Relaxed structures: amorphous Hf58Si29Ti13 oxide

A learned potential made each cell by melting and quenching, and DFT then relaxed it at 0 K.

A cell of the glass, with its volume free (Hf19O66Si10Ti4), relaxed in r2SCAN+rVV10:
99
Lattice="10.8915 0 0 0 10.8915 0 0 0 10.8915" pbc="T T T"
Si 0.033 1.484 0.154
O 1.456 0.754 0.284
O 5.294 7.531 0.329
Hf 7.834 0.256 0.516
O 3.146 5.885 0.452
O 5.248 2.146 0.702
O 0.081 2.973 0.691
Hf 1.811 3.961 0.802
Hf 4.413 9.238 0.784
Si 4.797 6.106 0.91
O 9.851 0.555 0.954
O 7.531 4.796 1.137
Hf 1.589 7.434 1.309
O 1.153 5.486 1.964
O 8.457 9.575 1.974
O 0.773 9.318 2.144
O 2.562 2.949 2.244
O 3.406 8.066 2.222
O 7.167 0.81 2.31
O 4.881 10.523 2.31
O 5.023 5.989 2.501
Hf 5.46 1.838 2.644
O 9.062 3.511 2.666
Si 7.675 4.374 2.675
Hf 10.077 10.46 2.791
O 6.449 3.456 3.198
O 10.734 1.462 3.373
O 1.047 7.401 3.421
Hf 7.057 9.879 3.461
O 7.932 5.708 3.579
O 2.021 10.763 3.735
Si 10.052 2.916 3.756
Si 1.375 9.065 3.766
Hf 1.928 1.948 3.884
O 0.556 3.737 3.944
Ti 1.246 5.587 3.94
O 3.905 1.539 3.953
Hf 4.232 7.13 4.022
O 5.443 8.75 4.006
Hf 4.031 10.378 4.226
O 2.934 5.574 4.362
O 8.7 10.723 4.36
O 6.022 0.372 4.564
O 8.094 8.228 4.603
O 2.784 8.693 4.574
O 10.869 9.482 4.555
Si 7.727 6.652 4.852
O 9.191 2.837 5.11
O 6.186 6.537 5.401
O 0.444 5.929 5.602
O 1.783 2.206 5.863
Hf 9.266 9.599 5.93
O 8.761 6.178 6.035
O 5.074 2.344 6.321
O 4.113 7.614 6.278
O 4.267 10.295 6.317
Hf 6.14 0.67 6.592
Si 10.235 6.54 6.556
O 7.156 4.213 6.737
Ti 8.631 3.132 6.77
O 7.393 9.895 6.855
O 10.402 8.112 6.952
Si 3.757 8.964 7.145
O 7.826 1.659 7.172
Ti 5.443 3.798 7.207
Ti 5.789 7.101 7.228
O 10.053 10.874 7.219
O 10.479 3.462 7.467
O 3.341 3.942 7.643
Hf 1.745 2.785 7.684
O 2.351 9.198 7.922
O 5.183 5.631 8.024
O 10.517 6.018 8.12
O 7.208 7.612 8.194
O 4.937 8.648 8.271
O 5.705 0.402 8.552
O 2.674 1.271 8.611
O 2.466 6.577 8.674
Si 10.399 4.479 8.77
Hf 0.898 7.694 8.836
Si 10.008 10.79 8.812
O 5.754 3.164 8.914
Hf 6.748 9.49 8.861
O 8.884 4.338 9.304
Hf 3.643 5.153 9.311
O 0.223 9.694 9.329
O 10.528 1.338 9.431
O 0.954 4.181 9.427
O 8.573 10.367 9.465
Hf 2.15 10.488 9.711
Hf 4.484 1.765 9.815
O 3.204 3.356 10.264
Hf 7.197 3.887 10.345
O 3.958 10.837 10.49
O 0.396 7.162 10.62
O 7.763 2.069 10.658
O 5.359 5.046 10.667
O 2.536 8.761 10.756
O 6.374 9.859 10.837

A cell of the glass, with its volume free (Hf20O68Si10Ti4), relaxed in r2SCAN+rVV10:
102
Lattice="10.9121 0 0 0 10.9121 0 0 0 10.9121" pbc="T T T"
O 7.943 5.985 0.101
O 10.071 2.307 0.153
O 5.94 4.212 0.174
O 7.439 9.936 0.265
Si 6.465 2.693 0.407
O 1.67 3.2 0.387
Si 9.002 9.494 0.426
O 2.37 8.705 0.603
O 5.112 1.848 0.688
Hf 3.858 7.039 0.826
Ti 5.433 10.284 1.049
O 9.821 10.738 0.987
Hf 3.155 1.84 1.074
O 1.346 0.553 1.32
O 9.389 8.135 1.333
O 5.146 8.599 1.321
Hf 10.634 3.71 1.36
O 7.481 2.629 1.628
O 3.747 10.881 1.629
O 3.945 5.649 2.142
Hf 2.291 9.795 2.428
Ti 10.603 0.366 2.639
O 9.236 4.565 2.591
O 10.665 2.129 2.834
O 0.273 9.265 2.848
O 6.09 10.891 2.765
Si 10.039 8.081 2.912
O 3.149 2.744 2.965
O 0.867 4.268 3.003
O 3.022 7.995 3.015
O 10.794 6.742 3.291
Hf 7.602 3.57 3.371
O 5.834 4.251 3.614
Hf 3.943 4.574 3.751
O 8.722 8.191 3.846
O 1.346 0.449 3.89
O 9.467 10.892 4.008
Hf 1.422 2.645 4.141
O 7.758 1.917 4.342
Hf 10.342 5.054 4.283
O 3.538 10.179 4.264
Ti 5.45 10.706 4.361
Ti 3.824 8.036 4.642
O 5.569 8.634 4.586
Si 8.368 0.62 5.001
O 8.411 4.653 5.009
O 3.859 6.276 5.014
O 2.228 4.321 5.071
O 7.179 10.414 5.226
O 5.263 1.416 5.274
O 10.758 3.165 5.36
Hf 7.522 8.339 5.379
Hf 2.011 10.68 5.726
O 4.577 3.857 6.026
O 10.151 5.993 6.132
O 2.02 1.767 6.202
O 2.714 8.663 6.181
Si 5.482 2.573 6.425
O 8.949 0.997 6.465
O 7.047 6.671 6.511
O 8.73 8.931 6.733
O 0.301 10.789 6.699
Hf 3.081 5.049 6.797
O 7 3.075 6.854
Hf 10.777 1.992 7.024
Hf 8.26 4.932 7.007
O 5.077 8.853 7.399
Si 10.826 6.593 7.493
O 3.149 10.7 7.479
O 0.214 8.157 7.558
Si 3.51 9.084 7.614
O 4 6.473 7.694
O 5.001 1.888 7.82
O 9.35 3.346 7.784
O 1.189 5.59 7.841
Hf 9.922 9.778 8.003
Hf 5.81 7.046 8.137
Hf 3.075 1.76 8.229
Hf 7.99 1.79 8.288
O 3.086 3.832 8.428
O 9.511 6.199 8.457
O 7.592 10.722 8.536
O 1.018 2.397 8.653
O 6.878 5.263 8.711
O 9.9 0.88 8.774
O 2.863 8.547 8.986
O 6.943 8.29 9.172
Si 6.761 9.816 9.576
O 0.792 10.074 9.632
Hf 1.645 4.618 9.75
O 9.361 8.889 9.876
O 7.196 2.246 9.96
Si 1.616 8.721 10.032
O 2.758 1.186 10.068
O 0.625 7.463 10.117
O 5.319 10.351 10.062
Hf 0.509 1.142 10.293
Si 6.577 5.475 10.342
O 5.351 6.566 10.301
Hf 9.679 6.755 10.4
O 2.743 5.894 10.564
O 10.753 5.084 10.766

A cell of the glass, with its volume free (Hf19O66Si10Ti4), relaxed in r2SCAN+rVV10:
99
Lattice="10.7093 0 0 0 10.7093 0 0 0 10.7093" pbc="T T T"
Hf 8.525 4.449 0.069
O 4.098 4.719 0.054
O 1.54 1.729 0.225
O 4.457 1.913 0.315
O 8.906 6.578 0.334
O 7.145 10.593 0.269
Si 10.319 9.315 0.909
O 6.749 3.374 0.977
O 9.893 3.366 0.987
Hf 3.092 8.79 1.044
O 10.493 0.152 1.333
O 1.654 4.129 1.275
O 6.802 7.651 1.333
O 2.744 6.78 1.468
O 0.913 8.506 1.459
Si 1.147 0.956 1.608
O 8.923 8.853 1.577
O 4.838 9.678 1.594
O 2.483 0.067 1.782
Hf 6.891 9.7 1.965
Hf 4.319 1.026 2.129
Hf 3.392 4.937 2.079
O 7.996 5.075 2.067
Si 6.65 4.208 2.425
O 5.342 5.109 2.456
O 10.623 5.929 2.507
Hf 8.842 6.888 2.525
Hf 0.195 3.862 2.683
O 0.928 1.879 2.927
O 3.698 2.843 2.859
O 6.083 0.677 3.041
Hf 1.379 7.258 3.158
O 2.886 8.66 3.22
O 10.049 8.177 3.732
O 6.875 3.407 3.789
O 2.895 5.988 3.858
O 7.816 9.589 3.909
O 3.334 0.425 3.973
O 1.521 3.982 4.254
O 9.691 3.422 4.362
O 8.552 5.974 4.426
Si 3.353 9.598 4.433
Hf 2.712 2.345 4.603
Si 9.263 9.328 4.646
O 8.307 1.363 4.776
O 4.927 9.263 4.826
O 10.304 10.552 4.96
Hf 6.417 0.843 5.1
O 0.876 6.872 5.123
Ti 9.952 1.791 5.248
O 4.631 1.797 5.442
Hf 7.914 3.895 5.451
O 2.264 9.379 5.6
Hf 2.197 5.422 5.738
O 1.173 1.559 5.81
Hf 9.714 6.691 5.884
O 9.019 8.506 6.028
O 3.176 3.666 6.096
O 6.131 4.838 6.107
Si 5.583 8.838 6.281
O 6.794 2.426 6.398
O 6.456 7.511 6.419
Ti 1.272 10.571 6.551
O 6.439 10.174 6.673
Hf 4.999 3.278 6.821
O 9.278 2.644 6.853
O 0.449 5.231 6.96
O 8.447 5.405 6.989
O 3.205 6.124 7.278
O 4.352 8.62 7.27
Hf 6.683 6.009 7.641
O 10.645 9.892 7.588
O 2.563 0.236 7.806
O 10.204 7.207 8.19
O 8.108 0.798 8.434
Si 8.827 2.234 8.432
O 5.119 4.82 8.428
Si 0.195 5.714 8.491
O 1.751 8.309 8.51
O 4.771 2.298 8.562
Si 0.188 8.675 8.617
Ti 3.409 9.186 8.702
O 2.17 3.075 9.035
Hf 6.803 10.208 9.081
O 4.847 10.464 9.143
O 7.702 3.271 9.187
Hf 3.417 5.967 9.234
O 10.222 2.23 9.259
O 7.232 8.193 9.326
O 9.985 4.731 9.372
Hf 3.148 1.292 9.502
O 1.48 5.676 9.473
O 6.891 5.753 9.901
O 3.927 7.789 9.958
O 10.254 9.112 10.019
Ti 0.791 3.318 10.144
Hf 5.501 3.475 10.061
O 2.642 10.076 10.216
Si 7.421 7.175 10.594

A cell of the glass, with its volume free (Hf20O68Si10Ti4), relaxed in r2SCAN+rVV10:
102
Lattice="10.9959 0 0 0 10.9959 0 0 0 10.9959" pbc="T T T"
Si 9.476 2.285 0.131
O 6.312 4.375 0.145
O 5.92 10.079 0.16
O 7.922 1.947 0.447
O 9.309 5.539 0.614
O 2.793 10.852 0.817
Si 1.378 10.038 0.864
O 8.224 10.029 1.2
Hf 6.095 2.695 1.296
Si 0.585 4.045 1.347
O 3.471 5.901 1.282
O 10.471 2.803 1.357
O 2.001 3.297 1.631
O 7.537 7.265 1.595
O 4.528 8.349 1.617
O 0.19 10.928 1.55
O 4.205 1.917 1.736
Hf 6.512 8.992 1.778
O 1.78 8.818 1.868
O 10.114 7.934 2.213
Si 4.06 6.928 2.34
O 0.237 5.135 2.515
Hf 9.249 6.21 2.529
Hf 9.676 9.795 2.553
O 6.879 1.637 2.784
O 5.18 3.917 2.834
Ti 3.322 3.049 2.868
O 7.608 5.081 3.187
O 5.389 6.483 3.162
Ti 0.441 0.869 3.415
O 6.424 10.071 3.388
O 9.617 0.719 3.479
O 2.888 7.058 3.481
O 2.164 1.765 3.629
Si 6.052 5.061 3.658
Ti 2.139 8.895 3.678
O 0.71 10.149 3.875
Si 6.486 0.625 3.951
O 2.672 4.235 4.308
Hf 1.245 5.805 4.27
O 4.946 1.046 4.398
O 10.08 6.331 4.478
O 9.181 9.327 4.453
O 3.407 9.872 4.551
O 1.046 7.857 4.701
O 0.16 4.029 4.982
O 0.195 1.346 5.211
O 5.762 4.818 5.235
O 7.435 0.668 5.253
Si 4.055 0.117 5.372
Hf 1.63 2.746 5.44
Hf 9.322 0.413 5.694
Hf 10.297 8.222 5.68
O 2.906 1.045 6.07
O 8.082 4.359 6.193
Hf 9.875 5.023 6.211
O 1.065 5.966 6.331
O 4.972 10.631 6.603
Si 6.596 4.776 6.654
O 9.237 6.93 6.786
O 9.741 9.779 6.895
O 9.408 1.681 7.203
O 3.273 7.219 7.225
O 6.477 6.285 7.3
O 6.809 8.817 7.348
O 1.365 2.695 7.377
O 0.802 8.33 7.397
Si 1.708 6.947 7.488
O 6.087 3.727 7.774
Si 5.915 10.09 7.792
O 10.51 4.391 7.981
Hf 2.438 1.038 8.094
O 0.604 0.226 8.153
Hf 4.952 7.216 8.333
Hf 8.133 7.63 8.392
Hf 10.701 2.257 8.542
O 3.825 2.47 8.513
O 6.691 0.2 8.657
O 4.843 9.259 8.737
Hf 10.726 9.496 8.811
O 1.439 6.188 8.924
O 4.459 5.406 9.073
O 8.352 5.705 9.208
Ti 5.042 3.503 9.276
O 10.08 7.508 9.26
O 8.719 9.538 9.391
O 3.489 0.13 9.521
Hf 10.378 5.529 9.66
O 6.565 7.426 9.819
O 1.493 1.948 9.854
O 9.738 3.417 10.013
O 3.602 7.601 10.085
O 9.742 0.942 10.187
Hf 7.737 -0.001 10.336
Hf 2.895 5.653 10.384
O 0.975 9.485 10.411
O 5.387 1.986 10.511
O 3.571 3.785 10.647
Hf 4.049 9.482 10.609
Hf 3.239 1.786 10.838
Hf 7.394 5.963 10.948
O 0.893 4.893 10.989
